Relaxed structures: Fm-3m Cu(100) on P4/nmm ZrSiS(001)

10 cells of Cu(100) on 5 of ZrSiS(001), with [021] along [120]; the film is strained by −0.7% and −0.7% in the plane and +1.0% along its normal. The learned potential PET-MAD placed the film on the substrate, for up to three pairs of terminations. DFT then relaxed up to 6 Å on each side of the interface, with the rest of the substrate held and the rest of the film rigid, and the same atoms of each slab alone.

The interface (Cu70S20Si20Zr20), relaxed in r2SCAN+rVV10:
130
Lattice="3.5438 7.0876 0 -7.0876 3.5438 0 0 0 40.32" pbc="T T F"
S -5.315 3.546 6.696
S -1.771 3.546 6.696
S 1.773 3.546 6.696
S -1.771 7.09 6.696
S 1.773 7.09 6.696
Zr -3.542 1.774 7.651
Zr 0.002 1.774 7.651
Zr -3.542 5.317 7.651
Zr 0.002 5.317 7.651
Zr -3.542 8.861 7.651
Si -0.002 0.001 9.812
Si -1.772 1.772 9.813
Si -3.546 3.545 9.812
Si -0.002 3.545 9.812
Si -5.316 5.316 9.813
Si -1.772 5.316 9.813
Si 1.772 5.316 9.813
Si -3.546 7.088 9.812
Si -0.002 7.088 9.812
Si -1.772 8.859 9.813
Zr -5.316 3.544 11.974
Zr -1.772 3.544 11.974
Zr 1.772 3.544 11.974
Zr -1.772 7.088 11.974
Zr 1.772 7.088 11.974
S -3.544 1.772 12.858
S 0 1.772 12.858
S -3.544 5.316 12.858
S 0 5.316 12.858
S -3.544 8.86 12.858
S -5.316 3.544 14.84
S -1.772 3.544 14.84
S 1.772 3.544 14.84
S -1.772 7.088 14.84
S 1.772 7.088 14.84
Zr -3.544 1.772 15.724
Zr 0 1.772 15.724
Zr -3.544 5.316 15.724
Zr 0 5.316 15.724
Zr -3.544 8.86 15.724
Si -1.771 1.771 17.906
Si -7.084 3.544 17.913
Si -3.546 3.542 17.914
Si 0.001 3.54 17.901
Si -5.314 5.313 17.913
Si -1.775 5.314 17.902
Si 1.776 5.316 17.901
Si -3.543 7.087 17.906
Si -0.001 7.09 17.902
Si -1.772 8.862 17.914
Zr -5.314 3.542 20.074
Zr -1.774 3.541 20.055
Zr -5.313 7.085 20.055
Zr -1.772 7.09 20.054
Zr 1.775 7.088 20.053
S 0.002 5.316 20.903
S -3.501 1.787 21.044
S -0.037 1.753 21.028
S -3.559 5.353 21.037
S -3.526 8.818 21.035
Cu -0.307 2.824 23.045
Cu -2.408 5.62 23.035
Cu 2.882 7.415 23.05
Cu 0.388 7.725 23.037
Cu -4.596 8.468 23.047
Cu -2.799 3.134 23.059
Cu 0.043 5.273 23.103
Cu -4.908 5.974 23.05
Cu -2.101 8.113 23.061
Cu -5.276 3.501 23.191
Cu -1.73 1.727 24.877
Cu 1.126 3.851 24.855
Cu -1.38 4.19 24.855
Cu -3.84 4.562 24.901
Cu -6.334 4.934 24.9
Cu 1.462 6.358 24.855
Cu -1.042 6.694 24.856
Cu -3.502 7.043 24.877
Cu -0.67 9.154 24.904
Cu -3.164 9.529 24.902
Cu -0.311 2.802 26.717
Cu -2.785 3.142 26.725
Cu -5.274 3.501 26.73
Cu 0.043 5.272 26.697
Cu -2.428 5.625 26.718
Cu -4.915 5.988 26.725
Cu 2.87 7.403 26.726
Cu 0.396 7.742 26.718
Cu -2.088 8.1 26.726
Cu -4.575 8.463 26.717
Cu -1.73 1.728 28.562
Cu 1.105 3.855 28.562
Cu -1.375 4.209 28.562
Cu -3.856 4.563 28.562
Cu -6.337 4.918 28.562
Cu 1.46 6.335 28.562
Cu -1.021 6.689 28.562
Cu -3.502 7.044 28.562
Cu -0.666 9.17 28.562
Cu -3.147 9.525 28.562
Cu -0.311 2.792 30.334
Cu -2.792 3.146 30.334
Cu -5.273 3.501 30.334
Cu 0.043 5.273 30.334
Cu -2.438 5.627 30.334
Cu -4.918 5.981 30.334
Cu 2.878 7.399 30.334
Cu 0.397 7.753 30.334
Cu -2.083 8.108 30.334
Cu -4.564 8.462 30.334
Cu -1.73 1.726 32.127
Cu 1.105 3.853 32.127
Cu -1.376 4.207 32.127
Cu -3.857 4.561 32.127
Cu -6.337 4.916 32.127
Cu 1.459 6.333 32.127
Cu -1.022 6.688 32.127
Cu -3.502 7.042 32.127
Cu -0.667 9.168 32.127
Cu -3.148 9.523 32.127
Cu -0.312 2.789 33.863
Cu -2.792 3.143 33.863
Cu -5.273 3.498 33.863
Cu 0.043 5.27 33.863
Cu -2.438 5.624 33.863
Cu -4.919 5.978 33.863
Cu 2.878 7.396 33.863
Cu 0.397 7.75 33.863
Cu -2.084 8.105 33.863
Cu -4.564 8.459 33.863

The strained slab of Fm-3m Cu(100) alone (Cu70), relaxed in r2SCAN+rVV10:
70
Lattice="3.5438 7.0876 0 -7.0876 3.5438 0 0 0 24" pbc="T T F"
Cu -0.306 2.787 6.603
Cu -2.787 3.141 6.603
Cu -5.267 3.495 6.603
Cu 0.048 5.267 6.603
Cu -2.432 5.622 6.603
Cu -4.913 5.976 6.603
Cu 2.884 7.394 6.603
Cu 0.403 7.748 6.603
Cu -2.078 8.103 6.603
Cu -4.559 8.457 6.603
Cu -1.724 1.724 8.349
Cu 1.111 3.85 8.349
Cu -1.369 4.204 8.349
Cu -3.85 4.559 8.349
Cu -6.331 4.913 8.349
Cu 1.466 6.331 8.349
Cu -1.015 6.685 8.349
Cu -3.496 7.04 8.349
Cu -0.661 9.166 8.349
Cu -3.141 9.52 8.349
Cu -0.306 2.787 10.179
Cu -2.787 3.141 10.179
Cu -5.267 3.496 10.179
Cu 0.048 5.268 10.179
Cu -2.432 5.622 10.179
Cu -4.913 5.976 10.179
Cu 2.883 7.394 10.179
Cu 0.402 7.748 10.179
Cu -2.078 8.103 10.179
Cu -4.559 8.457 10.179
Cu -1.724 1.724 12.001
Cu 1.111 3.85 12.001
Cu -1.369 4.205 12.001
Cu -3.85 4.559 12.001
Cu -6.33 4.913 12.001
Cu 1.466 6.331 12.001
Cu -1.015 6.685 12.001
Cu -3.495 7.04 12.001
Cu -0.66 9.166 12.001
Cu -3.141 9.52 12.001
Cu -0.305 2.788 13.773
Cu -2.786 3.142 13.773
Cu -5.267 3.496 13.773
Cu 0.049 5.268 13.773
Cu -2.432 5.623 13.773
Cu -4.912 5.977 13.773
Cu 2.884 7.395 13.773
Cu 0.403 7.749 13.773
Cu -2.077 8.104 13.773
Cu -4.558 8.458 13.773
Cu -1.724 1.722 15.566
Cu 1.111 3.848 15.566
Cu -1.37 4.203 15.566
Cu -3.851 4.557 15.566
Cu -6.331 4.912 15.566
Cu 1.465 6.329 15.566
Cu -1.016 6.684 15.566
Cu -3.496 7.038 15.566
Cu -0.661 9.164 15.566
Cu -3.142 9.519 15.566
Cu -0.306 2.785 17.302
Cu -2.786 3.139 17.302
Cu -5.267 3.494 17.302
Cu 0.049 5.266 17.302
Cu -2.432 5.62 17.302
Cu -4.913 5.974 17.302
Cu 2.884 7.392 17.302
Cu 0.403 7.746 17.302
Cu -2.078 8.101 17.302
Cu -4.558 8.455 17.302
